Relaxed structures: C2/m NiPS3(001) on P63mc ZnO(11-20)

1 cell of NiPS3(001) on 2 of ZnO(11-20), with [100] along [1-100]; the film is strained by +3.6% and −3.5% in the plane and −0.1% along its normal. The learned potential PET-MAD placed the film on the substrate, for up to three pairs of terminations. DFT then relaxed up to 6 Å on each side of the interface, with the rest of the substrate held and the rest of the film rigid, and the same atoms of each slab alone.

The interface (16 Ni, 56 O, 16 P, 48 S and 56 Zn atoms), relaxed in r2SCAN+rVV10:
192
Lattice="0 5.5981 0 -10.4037 0 0 0 0 60.48" pbc="T T F"
O -7.161 0.98 7.343
O -1.96 0.98 7.343
O -9.762 4.628 7.346
O -4.56 4.628 7.346
Zn -5.339 0.711 7.589
Zn -0.137 0.711 7.589
Zn -7.939 4.895 7.591
Zn -2.737 4.895 7.591
Zn -7.803 1.911 8.914
Zn -2.601 1.911 8.914
Zn -5.202 3.692 8.912
Zn 0 3.692 8.912
O -9.773 1.843 8.965
O -4.571 1.843 8.965
O -7.171 3.761 8.964
O -1.97 3.761 8.964
O -7.186 0.95 10.561
Zn -5.211 0.916 10.595
O -1.984 0.95 10.561
Zn -0.009 0.916 10.595
O -9.786 4.651 10.562
Zn -7.811 4.683 10.596
O -4.584 4.651 10.562
Zn -2.61 4.683 10.596
O -9.776 1.866 12.184
Zn -7.801 1.866 12.184
O -4.574 1.866 12.184
Zn -2.599 1.866 12.184
Zn -10.402 3.732 12.184
O -7.175 3.732 12.184
Zn -5.2 3.732 12.184
O -1.974 3.732 12.184
Zn -10.402 0.933 13.8
O -7.175 0.933 13.8
Zn -5.2 0.933 13.8
O -1.974 0.933 13.8
O -9.776 4.665 13.8
Zn -7.801 4.665 13.8
O -4.574 4.665 13.8
Zn -2.599 4.665 13.8
O -9.776 1.866 15.416
Zn -7.801 1.866 15.416
O -4.574 1.866 15.416
Zn -2.599 1.866 15.416
Zn -10.402 3.732 15.416
O -7.175 3.732 15.416
Zn -5.2 3.732 15.416
O -1.974 3.732 15.416
Zn -10.402 0.933 17.032
O -7.175 0.933 17.032
Zn -5.2 0.933 17.032
O -1.974 0.933 17.032
O -9.776 4.665 17.032
Zn -7.801 4.665 17.032
O -4.574 4.665 17.032
Zn -2.599 4.665 17.032
O -9.776 1.866 18.648
Zn -7.801 1.866 18.648
O -4.574 1.866 18.648
Zn -2.599 1.866 18.648
Zn -10.402 3.732 18.648
O -7.175 3.732 18.648
Zn -5.2 3.732 18.648
O -1.974 3.732 18.648
Zn -10.402 0.933 20.264
O -7.175 0.933 20.264
Zn -5.2 0.933 20.264
O -1.974 0.933 20.264
O -9.776 4.665 20.264
Zn -7.801 4.665 20.264
O -4.574 4.665 20.264
Zn -2.599 4.665 20.264
O -9.776 1.866 21.88
Zn -7.801 1.866 21.88
O -4.574 1.866 21.88
Zn -2.599 1.866 21.88
Zn -10.402 3.732 21.88
O -7.175 3.732 21.88
Zn -5.2 3.732 21.88
O -1.974 3.732 21.88
Zn -10.398 0.921 23.486
O -7.168 0.937 23.491
Zn -5.194 0.93 23.494
O -1.968 0.922 23.487
O -9.763 4.66 23.485
Zn -7.787 4.669 23.498
O -4.571 4.663 23.493
Zn -2.598 4.656 23.502
O -9.776 1.842 25.099
Zn -7.803 1.89 25.085
O -4.557 1.856 25.103
Zn -2.584 1.857 25.094
Zn -10.398 3.705 25.07
Zn -5.189 3.718 25.099
O -1.968 3.727 25.116
O -7.164 3.752 25.118
Zn -10.376 0.881 26.745
Zn -5.198 0.9 26.728
O -1.952 0.92 26.732
O -7.16 0.97 26.71
O -9.766 4.626 26.703
O -4.539 4.653 26.725
Zn -7.797 4.72 26.75
Zn -2.569 4.66 26.776
Zn -2.759 2.005 28.121
Zn -0.088 3.483 28.087
Zn -7.833 2.091 28.153
Zn -5.303 3.596 28.163
O -9.675 1.81 28.275
O -4.61 1.849 28.302
O -1.93 3.682 28.33
O -7.147 3.837 28.335
S -6.983 2.174 31.032
S -3.477 2.093 31.112
S -0.016 2.095 31.139
S -8.745 4.876 31.087
S -5.191 4.876 31.053
S -1.74 5.033 31.134
P -6.971 0.208 31.491
P -1.745 3.065 31.587
Ni -3.477 0.246 32.637
Ni -8.705 3.041 32.617
Ni -5.218 3.044 32.59
Ni -0.024 0.244 32.662
P -6.954 0.24 33.662
P -1.758 3.063 33.743
S -8.694 1.194 34.138
S -5.208 1.2 34.11
S -6.95 3.872 34.125
S -1.761 1.091 34.189
S -10.399 3.998 34.188
S -3.528 4.002 34.163
S -10.381 0.304 37.445
S -3.534 0.304 37.445
S -6.958 0.373 37.437
S -8.736 3.103 37.445
S -5.179 3.103 37.445
S -1.756 3.172 37.437
P -1.756 1.258 37.887
P -6.958 4.057 37.887
Ni -8.689 1.265 38.966
Ni -5.226 1.265 38.966
Ni -3.487 4.064 38.966
Ni -0.024 4.064 38.966
P -1.756 1.272 40.045
P -6.958 4.072 40.045
S -10.381 2.227 40.487
S -6.958 2.158 40.495
S -3.534 2.227 40.487
S -8.736 5.026 40.487
S -5.179 5.026 40.487
S -1.756 4.957 40.495
S -8.736 1.257 43.77
S -5.179 1.257 43.77
S -1.756 1.326 43.763
S -10.381 4.056 43.77
S -6.958 4.125 43.763
S -3.534 4.056 43.77
P -6.958 2.211 44.213
P -1.756 5.01 44.213
Ni -3.487 2.218 45.291
Ni -0.024 2.218 45.291
Ni -8.689 5.018 45.291
Ni -5.226 5.018 45.291
P -6.958 2.225 46.37
P -1.756 5.024 46.37
S -6.958 0.312 46.82
S -10.381 0.381 46.812
S -3.534 0.381 46.812
S -1.756 3.111 46.82
S -8.736 3.18 46.812
S -5.179 3.18 46.812
S -10.381 2.21 50.096
S -3.534 2.21 50.096
S -6.958 2.279 50.088
S -8.736 5.009 50.096
S -5.179 5.009 50.096
S -1.756 5.078 50.088
P -6.958 0.365 50.538
P -1.756 3.164 50.538
Ni -3.487 0.372 51.617
Ni -0.024 0.372 51.617
Ni -8.689 3.171 51.617
Ni -5.226 3.171 51.617
P -6.958 0.379 52.696
P -1.756 3.178 52.696
S -8.736 1.334 53.138
S -5.179 1.334 53.138
S -1.756 1.265 53.146
S -10.381 4.133 53.138
S -6.958 4.064 53.146
S -3.534 4.133 53.138

The strained slab of C2/m NiPS3(001) alone (16 Ni, 16 P and 48 S atoms), relaxed in r2SCAN+rVV10:
80
Lattice="0 5.5981 0 -10.4037 0 0 0 0 35.84" pbc="T T F"
S -3.508 2.087 6.903
S -0.004 2.087 6.902
S -6.958 2.202 6.889
S -8.71 4.887 6.903
S -5.205 4.887 6.902
S -1.756 5.001 6.889
P -6.957 0.239 7.352
P -1.756 3.038 7.352
Ni -3.495 0.242 8.426
Ni -0.017 0.242 8.426
Ni -8.697 3.041 8.426
Ni -5.219 3.041 8.425
P -6.958 0.251 9.514
P -1.757 3.05 9.514
S -1.756 1.081 9.963
S -8.714 1.198 9.954
S -5.202 1.199 9.953
S -6.958 3.879 9.962
S -3.512 3.998 9.954
S 0 3.997 9.953
S -10.381 0.238 13.236
S -3.534 0.238 13.236
S -6.958 0.307 13.228
S -8.736 3.037 13.236
S -5.179 3.037 13.236
S -1.756 3.106 13.228
P -1.756 1.193 13.678
P -6.958 3.992 13.678
Ni -8.689 1.2 14.757
Ni -5.226 1.2 14.757
Ni -3.487 3.999 14.757
Ni -0.025 3.999 14.757
P -1.756 1.207 15.836
P -6.958 4.006 15.836
S -6.958 2.093 16.286
S -10.381 2.162 16.278
S -3.534 2.162 16.278
S -1.756 4.892 16.286
S -8.736 4.961 16.278
S -5.179 4.961 16.278
S -8.736 1.191 19.562
S -5.179 1.191 19.562
S -1.756 1.26 19.554
S -10.381 3.99 19.562
S -3.534 3.99 19.562
S -6.958 4.059 19.554
P -6.958 2.146 20.004
P -1.756 4.945 20.004
Ni -3.487 2.153 21.083
Ni -0.025 2.153 21.083
Ni -8.689 4.952 21.083
Ni -5.226 4.952 21.083
P -6.958 2.16 22.162
P -1.756 4.959 22.162
S -6.958 0.247 22.612
S -10.381 0.316 22.604
S -3.534 0.316 22.604
S -1.756 3.046 22.612
S -8.736 3.115 22.604
S -5.179 3.115 22.604
S -10.381 2.144 25.887
S -3.534 2.144 25.887
S -6.958 2.213 25.879
S -8.736 4.943 25.887
S -5.179 4.943 25.887
S -1.756 5.012 25.879
P -6.958 0.3 26.329
P -1.756 3.099 26.329
Ni -3.487 0.307 27.408
Ni -0.025 0.307 27.408
Ni -8.689 3.106 27.408
Ni -5.226 3.106 27.408
P -6.958 0.314 28.487
P -1.756 3.113 28.487
S -1.756 1.2 28.937
S -8.736 1.268 28.929
S -5.179 1.268 28.929
S -6.958 3.999 28.937
S -10.381 4.068 28.929
S -3.534 4.068 28.929
